Relaxed structures: AlOCl on BiTeCl

In the stack, the two sheets are strained by up to about 3% to share a cell.

The stack (Al34Bi12Cl46O34Te12), relaxed in r2SCAN+rVV10:
138
Lattice="11.2555 0 0 2.8913 16.8802 0 0 0 25.6574" pbc="T T F"
Te 6.414 0.921 7.014
Te 10.407 2.328 7.015
Te 3.144 3.735 7.015
Te 7.135 5.143 7.016
Te 11.127 6.55 7.015
Te 3.864 7.957 7.017
Te 7.858 9.362 7.016
Te 11.851 10.769 7.017
Te 4.588 12.175 7.016
Te 8.579 13.581 7.016
Te 12.571 14.987 7.014
Te 5.31 16.394 7.015
Bi 0 -0.001 8.767
Bi 3.994 1.407 8.765
Bi 7.986 2.816 8.766
Bi 11.978 4.226 8.768
Bi 4.715 5.632 8.77
Bi 8.709 7.038 8.771
Bi 1.446 8.443 8.771
Bi 5.44 9.85 8.771
Bi 9.432 11.257 8.772
Bi 2.17 12.664 8.773
Bi 6.162 14.069 8.774
Bi 10.155 15.474 8.771
Cl 1.571 1.882 10.347
Cl 8.826 0.472 10.364
Cl 5.576 3.298 10.351
Cl 9.567 4.708 10.369
Cl 2.295 6.114 10.384
Cl 6.282 7.52 10.381
Cl 10.269 8.928 10.375
Cl 3.015 10.333 10.37
Cl 7.014 11.736 10.376
Cl 11.011 13.14 10.383
Cl 3.742 14.546 10.389
Cl 7.73 15.949 10.381
Cl 5.943 0.176 13.659
Cl 9.424 1.169 13.669
Cl 1.643 2.158 13.675
Cl 5.118 3.146 13.674
Cl 8.597 4.138 13.665
Cl 12.081 5.131 13.656
Cl 4.313 6.124 13.653
Cl 7.797 7.119 13.657
Cl 11.278 8.111 13.661
Cl 3.498 9.103 13.659
Cl 6.975 10.096 13.656
Cl 10.457 11.091 13.653
Cl 2.682 12.088 13.653
Cl 6.16 13.081 13.656
Cl 9.64 14.073 13.656
Cl 13.119 15.068 13.654
Cl 5.35 16.061 13.653
Al 2.051 0.667 15.341
Al 5.531 1.659 15.343
Al 9.011 2.654 15.343
Al 1.236 3.646 15.341
Al 4.716 4.639 15.34
Al 8.197 5.631 15.34
Al 11.679 6.623 15.336
Al 3.903 7.616 15.335
Al 7.384 8.609 15.336
Al 10.864 9.603 15.336
Al 3.089 10.596 15.334
Al 6.569 11.588 15.335
Al 10.05 12.582 15.335
Al 13.529 13.576 15.333
Al 5.755 14.569 15.335
Al 9.236 15.561 15.336
Al 12.716 16.554 15.338
O 0.31 0.169 15.773
O 3.791 1.163 15.776
O 7.272 2.156 15.776
O 10.751 3.149 15.775
O 2.976 4.143 15.774
O 6.457 5.136 15.774
O 9.938 6.127 15.772
O 2.163 7.12 15.771
O 5.644 8.113 15.772
O 9.124 9.106 15.771
O 12.604 10.1 15.769
O 4.829 11.092 15.77
O 8.309 12.085 15.77
O 11.79 13.078 15.77
O 4.015 14.072 15.77
O 7.495 15.065 15.772
O 10.976 16.057 15.773
O 2.682 12.085 16.549
O 5.938 0.169 16.554
O 9.419 1.162 16.558
O 1.643 2.156 16.559
O 5.124 3.15 16.558
O 8.604 4.143 16.557
O 12.085 5.135 16.552
O 4.309 6.128 16.55
O 7.791 7.12 16.553
O 11.272 8.114 16.552
O 3.495 9.107 16.551
O 6.977 10.099 16.552
O 10.457 11.092 16.55
O 6.162 13.078 16.551
O 9.642 14.07 16.552
O 13.123 15.063 16.551
O 5.349 16.057 16.552
Al 7.679 0.667 16.986
Al 11.159 1.659 16.987
Al 3.383 2.654 16.986
Al 6.864 3.646 16.986
Al 10.345 4.638 16.985
Al 2.569 5.631 16.984
Al 6.05 6.624 16.984
Al 9.532 7.617 16.984
Al 1.756 8.609 16.982
Al 5.236 9.603 16.984
Al 8.716 10.595 16.983
Al 12.197 11.588 16.982
Al 4.422 12.582 16.982
Al 7.902 13.575 16.983
Al 11.383 14.568 16.984
Al 3.608 15.56 16.983
Al 7.089 16.554 16.985
Cl 0.311 0.168 18.667
Cl 3.793 1.164 18.667
Cl 7.27 2.157 18.668
Cl 10.753 3.149 18.667
Cl 2.978 4.144 18.666
Cl 6.457 5.136 18.667
Cl 9.94 6.128 18.666
Cl 2.165 7.121 18.664
Cl 5.642 8.113 18.665
Cl 9.124 9.105 18.665
Cl 12.602 10.098 18.663
Cl 4.828 11.093 18.665
Cl 8.311 12.084 18.664
Cl 11.789 13.077 18.665
Cl 4.015 14.071 18.665
Cl 7.496 15.063 18.666
Cl 10.974 16.057 18.667
